Relaxed structures: I4/mmm Rb2HgO2(001) on P-42m AgIn5Se8(001)

4 cells of Rb2HgO2(001) on 2 of AgIn5Se8(001), with [1-10] along [010]; the film is strained by +0.5% and +0.5% in the plane and −0.1% along its normal. The learned potential PET-MAD placed the film on the substrate, for up to three pairs of terminations. DFT then relaxed up to 6 Å on each side of the interface, with the rest of the substrate held and the rest of the film rigid, and the same atoms of each slab alone.

The interface (4 Ag, 12 Hg, 20 In, 24 O, 24 Rb and 32 Se atoms), relaxed in r2SCAN+rVV10:
116
Lattice="0 5.8092 0 -11.6184 0 0 0 0 57.6" pbc="T T F"
Ag -0.003 0.003 7.242
Se -7.252 1.457 7.379
Se -1.731 1.735 7.439
Se -9.887 4.085 7.438
Se -4.375 4.37 7.374
In -8.605 0.021 8.937
In -5.807 2.91 8.881
In -3.013 5.795 8.934
In -11.617 2.909 8.983
Se -10.284 1.287 10.612
Se -4.516 1.35 10.634
Se -7.105 4.465 10.636
Se -1.339 4.527 10.612
In -8.714 2.905 11.945
In -2.905 2.905 11.945
Se -7.115 1.306 13.252
Se -1.306 1.306 13.252
Se -10.313 4.504 13.252
Se -4.504 4.504 13.252
In -8.714 0 14.934
In -2.905 0 14.934
In -5.809 2.905 14.934
In 0 2.905 14.934
Se -10.017 1.601 16.449
Se -4.208 1.601 16.449
Se -7.41 4.208 16.449
Se -1.601 4.208 16.449
Ag -5.809 0 17.812
Ag 0 0 17.812
Se -7.41 1.601 19.175
Se -1.601 1.601 19.175
Se -10.017 4.208 19.175
Se -4.208 4.208 19.175
In -8.714 0 20.69
In -2.905 0 20.69
In -5.809 2.905 20.69
In 0 2.905 20.69
Se -10.313 1.306 22.372
Se -4.504 1.306 22.372
Se -7.115 4.504 22.372
Se -1.306 4.504 22.372
In -8.714 2.905 23.679
In -2.905 2.905 23.679
Se -7.126 1.303 25.022
Se -1.305 1.332 24.986
Se -10.295 4.481 25.003
Se -4.494 4.517 25.006
In -8.751 0.021 26.696
In -11.614 2.905 26.702
In -5.808 2.917 26.66
In -2.85 5.791 26.67
Se -10.205 1.424 28.215
Se -4.169 1.634 28.172
Se -7.437 4.177 28.211
Se -1.471 4.331 28.204
Ag -5.798 5.808 29.348
Rb -8.737 0.15 31.247
Rb -2.59 0.152 31.199
Rb -11.46 3.061 31.226
Rb -5.625 2.999 31.291
O -5.611 0.133 31.517
O -11.466 0.154 31.805
O -8.515 3.052 31.778
O -2.761 3.052 31.779
Hg -5.673 0.092 33.507
Hg -8.543 3.032 33.734
Hg -2.769 3.03 33.735
Hg -11.48 0.128 33.761
O -5.684 0.094 35.463
O -11.488 0.105 35.726
O -8.564 3.01 35.703
O -2.784 3.01 35.704
Rb -8.578 0.107 36.054
Rb -2.769 0.107 36.054
Rb -11.483 3.012 36.054
Rb -5.674 3.012 36.054
Rb -11.483 0.107 38.412
Rb -5.674 0.107 38.412
Rb -8.578 3.012 38.412
Rb -2.769 3.012 38.412
O -8.578 0.107 38.81
O -2.769 0.107 38.81
O -11.483 3.011 38.81
O -5.673 3.011 38.81
Hg -8.579 0.107 40.794
Hg -2.77 0.107 40.794
Hg -11.484 3.011 40.794
Hg -5.675 3.011 40.794
O -8.578 0.106 42.779
O -2.769 0.106 42.779
O -11.483 3.011 42.779
O -5.674 3.011 42.779
Rb -11.483 0.107 43.176
Rb -5.674 0.107 43.176
Rb -8.578 3.012 43.176
Rb -2.769 3.012 43.176
Rb -8.578 0.107 45.534
Rb -2.769 0.107 45.534
Rb -11.483 3.012 45.534
Rb -5.674 3.012 45.534
O -11.483 0.107 45.932
O -5.673 0.107 45.932
O -8.578 3.011 45.932
O -2.769 3.011 45.932
Hg -11.482 0.108 47.901
Hg -5.673 0.108 47.901
Hg -8.577 3.013 47.901
Hg -2.768 3.013 47.901
O -11.477 0.11 49.87
O -5.668 0.11 49.87
O -8.573 3.014 49.87
O -2.764 3.014 49.87
Rb -8.576 0.11 50.341
Rb -2.766 0.11 50.341
Rb -11.48 3.014 50.341
Rb -5.671 3.014 50.341

The strained slab of I4/mmm Rb2HgO2(001) alone (12 Hg, 24 O and 24 Rb atoms), relaxed in r2SCAN+rVV10:
60
Lattice="0 5.8092 0 -11.6184 0 0 0 0 33.6" pbc="T T F"
Rb -8.565 0.117 7.316
Rb -2.755 0.117 7.316
Rb -11.469 3.022 7.316
Rb -5.66 3.022 7.317
O -11.467 0.119 7.731
O -5.658 0.12 7.732
O -8.563 3.024 7.731
O -2.753 3.024 7.731
Hg -11.473 0.112 9.699
Hg -5.664 0.112 9.699
Hg -8.569 3.016 9.699
Hg -2.759 3.016 9.699
O -11.48 0.104 11.665
O -5.67 0.104 11.666
O -8.575 3.009 11.665
O -2.766 3.009 11.665
Rb -8.573 0.105 12.073
Rb -2.764 0.105 12.073
Rb -11.478 3.01 12.073
Rb -5.669 3.01 12.073
Rb -11.478 0.105 14.431
Rb -5.669 0.105 14.431
Rb -8.573 3.01 14.431
Rb -2.764 3.01 14.431
O -8.573 0.105 14.829
O -2.764 0.105 14.829
O -11.478 3.009 14.829
O -5.669 3.009 14.829
Hg -8.574 0.105 16.813
Hg -2.765 0.105 16.813
Hg -11.479 3.009 16.813
Hg -5.67 3.009 16.813
O -8.573 0.104 18.798
O -2.764 0.104 18.798
O -11.478 3.009 18.798
O -5.669 3.009 18.798
Rb -11.478 0.105 19.195
Rb -5.669 0.105 19.195
Rb -8.573 3.01 19.195
Rb -2.764 3.01 19.195
Rb -8.573 0.105 21.553
Rb -2.764 0.105 21.553
Rb -11.478 3.01 21.553
Rb -5.669 3.01 21.553
O -11.478 0.105 21.951
O -5.669 0.105 21.951
O -8.573 3.009 21.951
O -2.764 3.009 21.951
Hg -11.477 0.106 23.919
Hg -5.668 0.106 23.919
Hg -8.572 3.011 23.919
Hg -2.763 3.011 23.919
O -11.472 0.108 25.889
O -5.663 0.108 25.889
O -8.568 3.012 25.889
O -2.759 3.012 25.889
Rb -8.571 0.108 26.36
Rb -2.761 0.108 26.36
Rb -11.475 3.013 26.36
Rb -5.666 3.013 26.36
